Relaxed structures from a DFT study of interstitial H in amorphous In-Ga-Zn oxide (In:Ga:Zn = 1:4:1)

They can include metastable forms and reference structures, such as a clean host or a free molecule. Learned potentials proposed many of the starting structures, and made any amorphous part.

A periodic cell (Ga48HIn12O102Zn12, charge -1), relaxed in r2SCAN:
175
Lattice="13.0809 0 0 0 13.0809 0 0 0 13.0809" pbc="T T T"
O 4.434 8.402 0.092
Ga 1.293 10.973 0.225
O 9.171 1.899 0.506
O 2.168 12.595 0.528
O 9.336 8.527 0.704
O 12.88 1.835 0.783
O 1.458 7.139 0.755
O 3.316 3.742 0.992
Ga 4.894 4.699 1.073
O 4.698 11.255 1.197
O 7.949 12.838 1.25
O 9.291 5.116 1.365
Zn 6.61 11.405 1.366
O 6.43 3.857 1.484
O 12.47 5.764 1.512
O 11.913 8.494 1.489
In 6.779 1.717 1.56
Ga 11.374 12.184 1.55
O 1.9 9.901 1.679
O 0.01 11.626 1.656
Ga 4.993 7.972 1.752
O 6.799 8.278 1.844
O 4.542 6.207 2.136
Ga 9.848 2.009 2.245
Ga 10.932 5.079 2.238
Ga 0.376 7.309 2.248
Ga 10.285 9.097 2.199
Ga 1.77 13.044 2.264
O 3.176 1.254 2.45
Ga 3.492 10.538 2.362
O 10.349 10.893 2.42
Ga 12.835 2.343 2.512
O 11.188 3.242 2.536
O 10.588 0.405 2.591
Ga 2.787 3.02 2.573
Zn 7.817 4.506 2.615
Zn 8.922 12.157 2.877
O 8.283 2.527 3.013
Zn 0.348 10.177 2.985
O 1.078 3.471 3.11
O 4.303 9.052 3.142
O 0.402 0.747 3.28
O 6.015 0.852 3.276
O 7.238 10.83 3.291
Ga 7.438 8.982 3.392
O 2.951 11.996 3.395
O 1.748 6.387 3.536
Ga 3.5 5.846 3.645
O 9.224 8.561 3.598
O 0.132 8.379 3.746
Ga 4.333 0.241 3.76
O 3.774 3.987 3.823
O 10.745 5.75 3.952
O 7.763 5.676 4.091
Zn 9.225 6.887 4.516
Zn 7.391 1.653 4.62
O 0.013 11.21 4.649
Zn 0.775 4.525 4.676
O 8.396 12.799 4.676
Ga 13.068 13.044 4.913
O 4.447 6.594 5.028
O 6.652 8.6 5.032
Ga 6.949 11.612 5.006
Ga 1.108 7.545 5.108
O 3.986 1.368 5.227
O 6.361 3.242 5.22
In 4.511 8.716 5.214
O 5.209 12.129 5.157
O 12.218 3.486 5.309
Ga 4.531 3.109 5.389
Ga 10.932 4.742 5.493
O 11.468 0.583 5.58
Ga 7.427 4.698 5.575
O 2.507 8.606 5.738
Ga 9.699 0.36 5.857
O 8.887 1.966 6.001
O 0.975 5.898 5.952
O 1.04 0.785 6.194
Ga 0.137 10.314 6.234
O 9.203 4.541 6.281
O 9.038 7.535 6.409
O 7.668 10.667 6.495
Ga 4.804 0.333 6.632
O 3.658 4.272 6.551
Ga 7.64 8.783 6.614
Ga 4.603 5.83 6.692
O 0.166 8.522 6.689
O 11.549 5.877 6.831
In 12.589 2.153 6.95
O 6.435 5.531 6.887
O 4.727 9.759 7.03
O 1.484 11.174 7.131
O 6.649 0.343 7.185
O 11.734 10.584 7.349
Ga 9.229 3.032 7.464
O 9.553 12.644 7.541
O 4.719 2.097 7.622
Zn 2.065 8.233 7.645
Ga 3.272 10.755 7.563
O 3.551 12.544 7.638
O 0.812 3.697 7.684
Ga 0.255 5.47 7.654
Ga 10.186 6.749 7.658
Ga 1.585 12.973 7.812
O 4.076 6.927 8.027
Ga 7.939 11.782 8.007
O 12.454 0.393 8.234
In 2.862 3.156 8.187
O 6.957 8.142 8.204
Ga 11.215 12.065 8.192
Ga 6.39 1.791 8.339
O 10.842 2.673 8.278
Zn 12.188 8.986 8.368
O 7.7 3.115 8.466
In 7.391 6.139 8.615
O 1.579 6.621 8.605
O 1.948 1.437 8.817
O 9.379 5.61 8.906
O 10.58 8.072 8.888
In 5 8.707 8.941
O 2.838 9.579 8.974
H 6.857 12.048 9.132
O 8.781 10.504 9.22
O 12.454 5.832 9.329
Ga 3.195 6.245 9.682
O 3.253 4.388 9.847
O 0.34 8.939 9.847
O 1.565 12.149 9.779
In 11.33 1.261 9.861
Ga 9.522 9.032 10.038
O 11.048 12.187 10.024
O 6.22 1.802 10.202
O 6.479 5.272 10.174
Ga 0.502 7.1 10.207
Zn 7.154 3.485 10.421
O 5.447 10.095 10.354
Ga 1.523 10.356 10.356
Ga 1.659 0.791 10.521
In 10.861 5.39 10.49
O 4.569 7.301 10.516
In 7.345 10.697 10.8
O 13.067 1.55 10.977
O 9.706 1.343 11.142
O 8.079 8.66 11.114
O 2.046 6.696 11.191
O 10.777 9.573 11.316
Ga 6.021 0.507 11.489
Ga 5.703 6.283 11.499
Ga 11.479 11.265 11.517
O 4.625 12.422 11.589
O 7.647 12.651 11.572
O 2.736 1.704 11.7
O 11.327 3.701 11.781
O 8.438 4.082 11.76
O 12.482 6.752 11.774
In 3.047 3.748 11.882
O 9.847 6.503 11.869
O 0.144 10.941 11.866
O 2.483 9.986 11.96
Ga 9.727 2.862 12.131
Ga 12.928 2.771 12.34
O 1.005 4.209 12.333
In 4.609 10.403 12.264
O 4.679 5.039 12.36
Zn 2.663 7.998 12.54
Ga 9.016 0.136 12.681
In 11.081 8.026 12.677
Ga 8.558 5.62 12.806
O 7.032 6.687 12.767
O 6.84 10.201 12.883
O 10.618 12.229 12.9
Zn 3.726 0.478 12.966
O 5.537 1.409 13.046
Ga 0.506 5.844 12.966
Ga 7.645 8.527 13.038

A periodic cell (Ga48HIn12O102Zn12, charge -1), relaxed in HSE06:
175
Lattice="13.0809 0 0 0 13.0809 0 0 0 13.0809" pbc="T T T"
O 4.409 8.41 0.102
Ga 1.268 11.009 0.241
O 9.208 1.883 0.484
O 2.153 12.624 0.574
O 12.857 1.873 0.743
O 9.32 8.505 0.691
O 1.434 7.143 0.769
O 3.305 3.741 0.995
Ga 4.883 4.696 1.079
O 4.699 11.245 1.179
O 7.936 12.85 1.241
Zn 6.611 11.399 1.346
O 9.296 5.114 1.372
O 6.401 3.84 1.513
O 12.471 5.733 1.523
O 11.868 8.437 1.498
Ga 11.329 12.14 1.528
In 6.758 1.71 1.569
O 13.015 11.537 1.604
Ga 4.983 7.973 1.75
O 1.91 9.941 1.686
O 6.784 8.278 1.84
O 4.529 6.209 2.136
Ga 9.856 1.986 2.225
Ga 10.253 9.073 2.19
Ga 1.861 0 2.314
Ga 10.932 5.052 2.252
Ga 0.347 7.286 2.254
Ga 3.508 10.543 2.358
O 10.293 10.865 2.394
O 3.218 1.286 2.515
Ga 12.844 2.328 2.476
O 11.191 3.215 2.546
O 10.581 0.378 2.568
Ga 2.788 3.04 2.585
Zn 7.819 4.492 2.613
Zn 8.901 12.155 2.871
O 8.29 2.51 2.982
Zn 0.348 10.174 2.978
O 1.073 3.442 3.119
O 4.305 9.055 3.145
O 0.409 0.717 3.24
O 6.036 0.857 3.294
O 7.22 10.825 3.295
Ga 7.417 8.979 3.389
O 3.013 12.006 3.408
O 1.741 6.363 3.548
O 9.197 8.543 3.586
Ga 3.498 5.858 3.653
O 0.139 8.368 3.738
Ga 4.376 0.25 3.812
O 3.768 4.003 3.835
O 10.742 5.726 3.963
O 7.768 5.656 4.098
Zn 9.223 6.877 4.514
Zn 7.41 1.667 4.613
O 0.029 11.216 4.64
Zn 0.759 4.52 4.679
O 8.406 12.78 4.681
Ga 13.058 13.049 4.892
O 4.447 6.592 5.039
O 6.638 8.607 5.032
Ga 6.963 11.603 5.013
Ga 1.103 7.541 5.108
O 6.368 3.25 5.229
In 4.502 8.707 5.212
O 5.244 12.158 5.193
O 4.018 1.382 5.266
O 12.215 3.494 5.343
Ga 4.542 3.126 5.38
Ga 10.927 4.745 5.519
O 11.467 0.581 5.56
Ga 7.431 4.703 5.59
O 2.509 8.585 5.729
Ga 9.706 0.348 5.851
O 8.889 1.949 5.997
O 0.953 5.903 5.958
O 1.029 0.784 6.178
Ga 0.157 10.328 6.225
O 9.2 4.522 6.293
O 9.026 7.537 6.41
O 7.667 10.66 6.504
O 3.687 4.264 6.569
Ga 7.626 8.778 6.612
Ga 4.832 0.352 6.673
Ga 4.611 5.834 6.704
O 0.176 8.54 6.68
O 11.537 5.889 6.844
O 6.44 5.534 6.901
In 12.606 2.16 6.958
O 4.714 9.738 7.026
O 1.516 11.184 7.099
O 6.663 0.342 7.243
O 11.767 10.61 7.34
Ga 9.226 3.008 7.459
O 9.558 12.629 7.529
Zn 2.071 8.232 7.642
Ga 3.286 10.756 7.569
O 3.567 12.542 7.638
O 4.727 2.091 7.679
O 0.819 3.708 7.696
Ga 0.254 5.477 7.663
Ga 10.184 6.778 7.662
Ga 1.621 12.977 7.779
O 4.067 6.925 8.032
Ga 7.94 11.782 8.012
O 12.441 0.417 8.223
In 2.873 3.168 8.198
O 6.94 8.138 8.198
Ga 11.225 12.079 8.179
O 10.84 2.668 8.268
Ga 6.396 1.789 8.384
Zn 12.202 9.004 8.356
O 7.718 3.095 8.482
In 7.391 6.154 8.621
O 1.573 6.627 8.614
O 1.951 1.446 8.781
O 9.375 5.659 8.918
O 10.576 8.118 8.865
In 4.99 8.698 8.943
O 2.84 9.587 8.97
H 6.837 12.013 9.138
O 8.782 10.523 9.241
O 12.445 5.867 9.331
Ga 3.183 6.252 9.692
In 11.324 1.264 9.845
O 0.346 8.957 9.845
O 1.573 12.164 9.753
O 3.239 4.395 9.859
Ga 9.539 9.06 10.042
O 11.071 12.192 10.009
O 6.237 1.804 10.238
O 6.497 5.272 10.17
Ga 0.501 7.122 10.213
Zn 7.175 3.49 10.428
O 5.445 10.066 10.363
Ga 1.521 10.38 10.362
Ga 1.644 0.809 10.48
In 10.863 5.402 10.479
O 4.581 7.278 10.507
In 7.331 10.69 10.793
O 13.064 1.579 10.939
O 9.708 1.345 11.12
O 8.099 8.673 11.11
O 2.042 6.726 11.192
O 10.798 9.573 11.326
Ga 6.027 0.497 11.504
Ga 5.703 6.258 11.494
Ga 11.488 11.271 11.504
O 4.634 12.408 11.58
O 7.645 12.637 11.573
O 2.725 1.709 11.669
O 11.321 3.707 11.738
O 8.438 4.074 11.79
O 12.484 6.767 11.783
O 0.161 10.991 11.842
In 3.042 3.744 11.885
O 9.861 6.488 11.873
O 2.474 10.013 11.967
Ga 9.736 2.856 12.114
Ga 12.925 2.794 12.302
O 1.009 4.225 12.324
In 4.6 10.393 12.259
O 4.683 5.016 12.363
Zn 2.63 8.026 12.561
Ga 9.013 0.136 12.668
O 7.04 6.682 12.748
In 11.067 8.02 12.676
Ga 8.569 5.619 12.812
Zn 3.707 0.462 12.919
O 6.832 10.189 12.869
O 10.595 12.213 12.877
Ga 0.496 5.85 12.969
Ga 7.639 8.522 13.019
O 5.532 1.38 13.061

A periodic cell (Ga48HIn12O102Zn12, charge -1), relaxed in r2SCAN:
175
Lattice="13.0809 0 0 0 13.0809 0 0 0 13.0809" pbc="T T T"
O 4.492 8.275 0.021
Ga 7.619 8.539 0.012
O 5.374 1.378 0.073
Ga 1.291 10.944 0.256
O 9.157 1.892 0.471
O 2.087 12.627 0.469
O 12.735 1.835 0.632
O 9.337 8.466 0.684
O 1.439 7.127 0.761
O 3.284 3.723 0.963
Ga 4.87 4.657 1.087
O 9.252 5.127 1.333
O 4.639 11.14 1.273
O 7.848 12.864 1.29
O 11.912 8.502 1.446
O 6.35 3.735 1.532
O 12.418 5.784 1.48
Zn 6.526 11.393 1.465
Ga 11.328 12.169 1.52
In 6.592 1.609 1.708
Ga 4.961 7.918 1.739
O 13.064 11.669 1.675
O 1.877 9.957 1.762
O 6.76 8.323 1.862
Ga 9.759 1.96 2.224
Ga 10.892 5.075 2.2
O 4.551 6.146 2.159
Ga 0.344 7.345 2.24
Ga 10.279 9.067 2.174
Ga 1.59 13.048 2.177
Ga 12.729 2.388 2.358
O 10.321 10.864 2.381
O 2.933 1.369 2.464
O 11.07 3.23 2.494
Zn 7.786 4.437 2.544
O 10.519 0.368 2.56
Ga 2.637 3.163 2.578
Ga 3.493 10.518 2.552
O 0.884 3.607 2.907
Zn 8.892 12.11 2.906
O 8.201 2.427 3.043
Zn 0.331 10.228 3.041
O 4.104 8.826 3.09
O 0.246 0.813 3.16
O 5.774 0.705 3.438
Ga 7.426 9.011 3.413
O 7.253 10.862 3.352
O 2.789 12.092 3.375
O 1.685 6.419 3.525
O 9.207 8.551 3.569
Ga 3.977 0.467 3.725
Ga 3.464 5.851 3.669
O 0.083 8.416 3.743
O 3.474 4.032 3.936
O 10.71 5.768 3.896
O 7.729 5.604 4.021
Zn 9.155 6.852 4.432
Zn 0.776 4.656 4.532
O 4.862 10.904 4.588
Zn 7.402 1.568 4.692
O 0.015 11.297 4.688
O 8.405 12.838 4.668
Ga 12.97 0.058 4.81
O 6.642 8.472 5.001
O 6.311 3.174 5.058
O 4.365 6.562 5.107
Ga 1.104 7.607 5.093
Ga 6.758 11.638 5.064
In 4.527 8.755 5.201
H 4.235 11.316 5.198
O 12.259 3.615 5.282
Ga 10.904 4.792 5.446
O 11.425 0.81 5.469
O 3.74 1.144 5.468
Ga 7.387 4.617 5.487
O 2.522 8.655 5.696
Ga 9.726 0.346 5.843
Ga 4.776 2.654 5.928
O 1.007 0.974 5.963
O 1.007 5.946 5.954
O 9.18 4.378 6.155
O 8.989 7.417 6.334
Ga 0.543 10.462 6.257
O 8.65 1.723 6.394
O 7.78 10.525 6.45
Ga 7.629 8.671 6.565
Ga 4.596 5.705 6.696
O 11.503 5.996 6.725
O 0.272 8.639 6.681
O 2.044 11.463 6.694
O 3.864 3.994 6.829
Ga 2.484 0.296 6.887
In 12.548 2.256 6.879
O 6.441 5.388 6.867
Ga 5.692 12.905 6.887
O 4.753 9.7 7.158
O 5.599 1.675 7.309
O 9.891 12.359 7.35
Ga 9.235 3.076 7.523
Ga 0.153 5.636 7.596
Ga 10.196 6.871 7.636
Zn 2.172 8.209 7.603
O 12.348 10.786 7.555
O 4.074 12.527 7.691
O 0.591 3.835 7.822
Ga 3.402 10.832 7.829
Ga 8.334 11.564 7.89
O 4.1 6.832 8.038
O 12.425 0.69 8.236
O 7.025 8.066 8.207
Ga 11.545 12.194 8.223
O 10.863 2.891 8.302
In 2.521 3.405 8.321
Zn 12.248 9.03 8.329
O 7.046 12.82 8.342
O 2.28 1.391 8.455
In 7.4 6.043 8.578
O 1.57 6.637 8.614
Ga 6.837 1.584 8.664
O 7.856 3.118 8.73
O 10.449 8.376 8.669
O 9.414 5.687 8.843
In 5.094 8.64 8.952
O 2.754 9.563 8.998
O 12.296 6.136 9.205
O 8.674 10.614 9.384
Ga 3.182 6.3 9.706
O 1.73 12.056 9.832
In 11.318 1.419 9.856
O 3.244 4.447 9.914
O 0.273 8.96 9.92
O 11.156 12.272 10.016
Ga 9.455 9.054 10.058
Ga 1.728 0.746 10.172
O 6.47 5.364 10.215
Ga 0.486 7.147 10.216
O 5.399 10.122 10.34
O 6.161 1.873 10.366
In 10.861 5.349 10.419
Ga 1.482 10.344 10.421
O 4.547 7.341 10.53
Zn 7.024 3.582 10.582
O 0.133 1.666 10.736
In 7.249 10.735 10.917
O 9.671 1.344 11.102
O 8.021 8.7 11.142
O 2.027 6.722 11.191
O 10.736 9.591 11.297
O 2.782 1.694 11.426
Ga 11.467 11.283 11.493
Ga 5.968 0.534 11.615
O 11.329 3.626 11.603
Ga 5.67 6.356 11.561
O 4.649 12.364 11.634
O 7.602 12.7 11.578
O 8.449 4.119 11.784
O 9.848 6.532 11.768
O 12.474 6.685 11.76
In 3.073 3.7 11.898
O 0.101 10.892 11.927
O 2.459 9.941 12.03
Ga 9.709 2.859 12.099
Ga 12.982 2.745 12.197
O 1.019 4.202 12.31
In 4.568 10.352 12.32
O 4.727 5.002 12.362
Zn 2.654 7.972 12.568
In 11.097 8.023 12.631
Ga 8.974 0.155 12.697
Zn 3.575 0.465 12.805
Ga 8.584 5.683 12.771
O 7.035 6.706 12.8
O 6.808 10.218 12.95
O 10.556 12.215 12.88
Ga 0.493 5.818 12.982

A periodic cell (Ga48HIn12O102Zn12, charge -1), relaxed in HSE06:
175
Lattice="13.0809 0 0 0 13.0809 0 0 0 13.0809" pbc="T T T"
O 4.466 8.296 0.03
Ga 7.62 8.529 0.001
O 5.391 1.351 0.081
Ga 1.292 10.971 0.256
O 9.187 1.879 0.453
O 2.091 12.647 0.48
O 12.724 1.871 0.609
O 9.33 8.477 0.68
O 1.417 7.127 0.767
O 3.27 3.721 0.958
Ga 4.851 4.656 1.092
O 4.649 11.14 1.257
O 7.85 12.869 1.283
O 9.241 5.128 1.356
O 12.402 5.778 1.493
O 11.888 8.479 1.45
Zn 6.537 11.383 1.45
Ga 11.328 12.158 1.516
O 6.319 3.729 1.557
In 6.583 1.608 1.712
Ga 4.953 7.923 1.733
O 13.061 11.668 1.664
O 1.885 9.985 1.756
O 6.753 8.309 1.854
Ga 9.758 1.949 2.209
Ga 10.881 5.063 2.22
O 4.532 6.154 2.151
Ga 0.329 7.338 2.248
Ga 10.268 9.062 2.174
Ga 1.623 13.061 2.19
Ga 12.727 2.387 2.338
O 10.324 10.855 2.377
O 10.522 0.363 2.545
O 2.936 1.388 2.495
O 11.065 3.218 2.493
Ga 3.503 10.528 2.532
Ga 2.624 3.177 2.578
Zn 7.768 4.429 2.556
O 0.87 3.6 2.91
Zn 8.895 12.102 2.895
O 8.196 2.411 3.02
Zn 0.339 10.236 3.035
O 0.253 0.813 3.141
O 4.116 8.847 3.085
O 7.259 10.848 3.341
O 5.778 0.72 3.439
Ga 7.416 8.999 3.402
O 2.826 12.103 3.37
O 1.678 6.428 3.531
O 9.194 8.534 3.557
Ga 3.989 0.488 3.742
Ga 3.456 5.867 3.671
O 0.087 8.423 3.737
O 3.447 4.057 3.928
O 10.701 5.747 3.917
O 7.73 5.585 4.045
Zn 9.151 6.846 4.441
Zn 0.768 4.651 4.54
O 4.893 10.894 4.605
Zn 7.403 1.56 4.68
O 0.035 11.314 4.677
O 8.416 12.812 4.661
Ga 12.979 0.071 4.796
O 6.637 8.475 4.997
O 6.316 3.168 5.093
O 4.368 6.562 5.11
Ga 1.101 7.616 5.09
Ga 6.778 11.624 5.057
In 4.525 8.755 5.193
H 4.284 11.322 5.214
O 12.249 3.615 5.306
O 11.433 0.791 5.47
O 3.749 1.157 5.481
Ga 7.387 4.613 5.513
Ga 10.898 4.789 5.475
O 2.532 8.638 5.692
Ga 9.734 0.328 5.826
O 1.011 0.979 5.959
Ga 4.792 2.647 5.971
O 0.973 5.961 5.951
O 9.175 4.373 6.182
Ga 0.527 10.48 6.25
O 8.665 1.715 6.348
O 8.982 7.424 6.345
O 7.782 10.518 6.454
Ga 7.616 8.669 6.561
Ga 4.597 5.71 6.7
O 0.284 8.662 6.67
O 2.022 11.47 6.71
O 3.874 3.995 6.846
O 11.489 5.992 6.753
Ga 2.483 0.301 6.89
In 12.554 2.249 6.879
O 6.439 5.387 6.888
Ga 5.696 12.9 6.886
O 4.739 9.684 7.156
O 5.602 1.661 7.337
O 9.881 12.371 7.354
Ga 9.236 3.034 7.508
O 12.302 10.789 7.514
Ga 0.15 5.636 7.604
Ga 10.185 6.88 7.646
Zn 2.175 8.209 7.599
O 4.069 12.515 7.666
O 0.599 3.837 7.809
Ga 3.396 10.825 7.806
Ga 8.335 11.559 7.888
O 4.084 6.833 8.038
O 12.431 0.683 8.229
O 6.998 8.065 8.196
Ga 11.538 12.198 8.213
O 10.863 2.851 8.276
In 2.518 3.416 8.321
Zn 12.256 9.046 8.316
O 7.044 12.804 8.341
O 2.291 1.405 8.452
In 7.394 6.066 8.585
O 1.559 6.643 8.611
Ga 6.832 1.551 8.69
O 7.884 3.055 8.736
O 10.461 8.381 8.674
O 9.4 5.725 8.874
In 5.079 8.644 8.954
O 2.76 9.576 8.995
O 12.305 6.128 9.225
O 8.669 10.616 9.385
Ga 3.174 6.308 9.707
In 11.327 1.412 9.841
O 3.21 4.455 9.919
O 0.283 8.978 9.905
O 1.719 12.076 9.851
O 11.173 12.268 10.008
Ga 9.478 9.077 10.057
Ga 1.723 0.765 10.163
O 6.484 5.336 10.2
Ga 0.485 7.167 10.216
O 6.178 1.854 10.386
In 10.862 5.38 10.431
O 5.413 10.099 10.352
Ga 1.488 10.359 10.423
O 4.574 7.314 10.514
Zn 7.062 3.562 10.568
O 0.129 1.693 10.718
In 7.253 10.717 10.92
O 9.697 1.34 11.09
O 8.052 8.706 11.139
O 2.03 6.762 11.177
O 10.752 9.594 11.303
O 2.772 1.713 11.421
Ga 5.678 6.315 11.543
Ga 11.478 11.289 11.492
Ga 5.987 0.513 11.629
O 11.321 3.648 11.585
O 4.662 12.355 11.628
O 7.616 12.678 11.582
O 8.446 4.102 11.812
O 9.863 6.511 11.809
O 12.474 6.718 11.766
In 3.055 3.712 11.899
O 0.107 10.902 11.928
O 2.46 9.964 12.029
Ga 9.722 2.851 12.084
Ga 12.973 2.772 12.174
O 1.009 4.226 12.307
In 4.567 10.349 12.316
O 4.72 4.99 12.365
Zn 2.63 7.991 12.584
In 11.084 8.031 12.639
Ga 8.983 0.147 12.698
Zn 3.576 0.464 12.771
Ga 8.585 5.667 12.789
O 7.042 6.7 12.773
O 6.808 10.201 12.94
O 10.559 12.207 12.877
Ga 0.463 5.828 12.993

A periodic cell (Ga48HIn12O102Zn12, charge -1), relaxed in r2SCAN:
175
Lattice="13.0809 0 0 0 13.0809 0 0 0 13.0809" pbc="T T T"
O 4.475 8.335 0.018
O 5.444 1.329 0.168
Ga 1.314 10.915 0.216
O 2.094 12.593 0.443
O 9.136 1.925 0.555
O 9.349 8.588 0.664
O 12.891 1.817 0.787
O 1.458 7.13 0.751
O 3.284 3.803 0.95
Ga 4.913 4.669 1.055
O 4.652 11.198 1.235
O 7.949 12.831 1.303
O 9.261 5.138 1.379
Zn 6.561 11.407 1.438
O 6.395 3.774 1.528
O 12.444 5.775 1.529
O 11.935 8.494 1.454
Ga 11.386 12.203 1.553
In 6.735 1.635 1.709
Ga 4.986 7.935 1.707
O 1.873 9.911 1.711
O 0.042 11.702 1.721
O 6.788 8.289 1.817
O 4.571 6.163 2.131
Ga 0.373 7.345 2.239
Ga 10.308 9.076 2.183
Ga 1.563 13.023 2.157
O 2.974 1.325 2.348
Ga 9.762 1.97 2.318
Ga 10.901 5.085 2.254
O 10.443 10.864 2.432
Ga 12.736 2.351 2.514
Ga 2.64 3.108 2.486
O 11.098 3.238 2.533
Ga 3.484 10.511 2.453
O 10.63 0.422 2.594
Zn 7.808 4.418 2.617
Zn 8.958 12.054 2.863
O 0.951 3.559 3.022
Zn 0.361 10.213 3.048
O 8.2 2.418 3.127
O 4.157 8.882 3.068
O 5.828 0.622 3.291
O 0.364 0.817 3.31
O 7.309 10.796 3.26
O 2.822 12.054 3.333
Ga 7.458 8.957 3.371
O 1.735 6.378 3.532
Ga 4.054 0.392 3.602
Ga 3.505 5.868 3.634
O 9.242 8.503 3.556
O 3.654 3.963 3.815
O 0.14 8.395 3.756
O 10.727 5.741 3.971
O 7.771 5.565 4.106
Zn 9.169 6.842 4.5
Zn 0.724 4.639 4.588
O 5.046 10.957 4.643
O 8.502 12.69 4.611
O 0.084 11.261 4.717
Ga 13.067 0.023 4.928
Zn 7.162 1.392 4.858
O 6.694 8.46 4.988
Ga 6.888 11.582 4.996
O 6.282 3.162 5.137
O 4.412 6.574 5.055
Ga 1.149 7.581 5.119
In 4.563 8.779 5.168
O 3.875 1.26 5.268
Ga 4.465 3.025 5.282
O 12.222 3.557 5.296
H 4.519 11.355 5.349
Ga 10.882 4.751 5.526
O 11.475 0.712 5.556
Ga 7.416 4.553 5.56
O 2.542 8.671 5.691
Ga 9.729 0.328 5.765
O 1.005 5.921 5.958
O 6.28 13.027 6.013
O 0.993 0.866 6.237
O 8.714 1.779 6.164
O 9.179 4.386 6.309
Ga 0.394 10.379 6.293
O 9.032 7.454 6.397
O 7.7 10.579 6.459
O 3.776 4.116 6.616
Ga 7.643 8.715 6.574
Ga 4.635 5.76 6.679
O 0.273 8.585 6.72
Ga 4.618 0.203 6.832
O 11.553 5.888 6.833
In 12.545 2.248 6.921
O 6.461 5.423 6.884
O 4.745 9.712 7.096
O 1.742 11.396 7.08
O 9.684 12.515 7.41
Ga 9.158 2.904 7.534
O 12.05 10.685 7.479
Zn 2.216 8.328 7.634
Ga 0.299 5.498 7.654
Ga 10.218 6.786 7.675
Ga 3.554 11.064 7.676
O 4.857 1.765 7.815
O 0.827 3.698 7.759
Ga 8.066 11.727 7.9
Ga 1.221 13.001 7.908
O 4.127 6.879 8.009
In 2.889 3.084 8.21
O 7.009 8.12 8.203
Ga 11.258 12.073 8.231
O 12.473 0.439 8.262
O 10.828 2.634 8.291
Zn 12.248 8.974 8.371
O 7.705 2.897 8.639
In 7.427 6.117 8.574
O 1.619 6.685 8.586
Ga 6.455 1.476 8.728
O 2.138 1.281 8.806
O 10.523 8.224 8.794
O 6.904 12.78 8.788
O 9.422 5.643 8.922
In 5.058 8.707 8.941
O 2.873 9.752 8.95
O 12.455 5.899 9.305
O 8.672 10.608 9.257
Ga 3.223 6.236 9.635
O 3.269 4.372 9.815
O 1.469 12.15 9.822
In 11.316 1.31 9.918
O 0.379 8.928 9.874
Ga 9.447 9.091 10.011
O 11.045 12.24 10.045
O 6.503 5.34 10.168
Ga 0.548 7.095 10.213
O 5.425 10.162 10.33
Ga 1.565 10.334 10.336
O 6.053 1.955 10.491
Zn 7.11 3.553 10.493
In 10.891 5.394 10.511
O 4.56 7.327 10.492
Ga 1.708 0.782 10.562
In 7.276 10.834 10.831
O 0.032 1.592 10.937
O 8.028 8.753 11.106
O 9.717 1.361 11.213
O 2.083 6.635 11.179
O 10.747 9.61 11.252
Ga 5.709 6.34 11.499
Ga 11.468 11.284 11.53
O 4.589 12.429 11.632
Ga 5.966 0.549 11.651
O 2.743 1.74 11.719
O 7.609 12.731 11.651
O 11.332 3.688 11.781
O 8.464 4.135 11.779
O 12.497 6.755 11.77
In 3.048 3.796 11.858
O 9.864 6.547 11.856
O 0.098 10.871 11.929
O 2.482 9.956 11.962
Ga 9.711 2.891 12.19
Ga 12.943 2.763 12.347
O 0.994 4.215 12.339
O 4.734 5.032 12.339
In 4.601 10.396 12.286
Zn 2.685 7.944 12.519
In 11.099 8.081 12.628
Ga 9.002 0.168 12.746
Ga 8.576 5.678 12.812
O 7.05 6.734 12.752
O 6.808 10.253 12.899
O 10.606 12.237 12.92
Zn 3.668 0.482 13.03
Ga 0.473 5.833 12.998
Ga 7.637 8.584 13.03
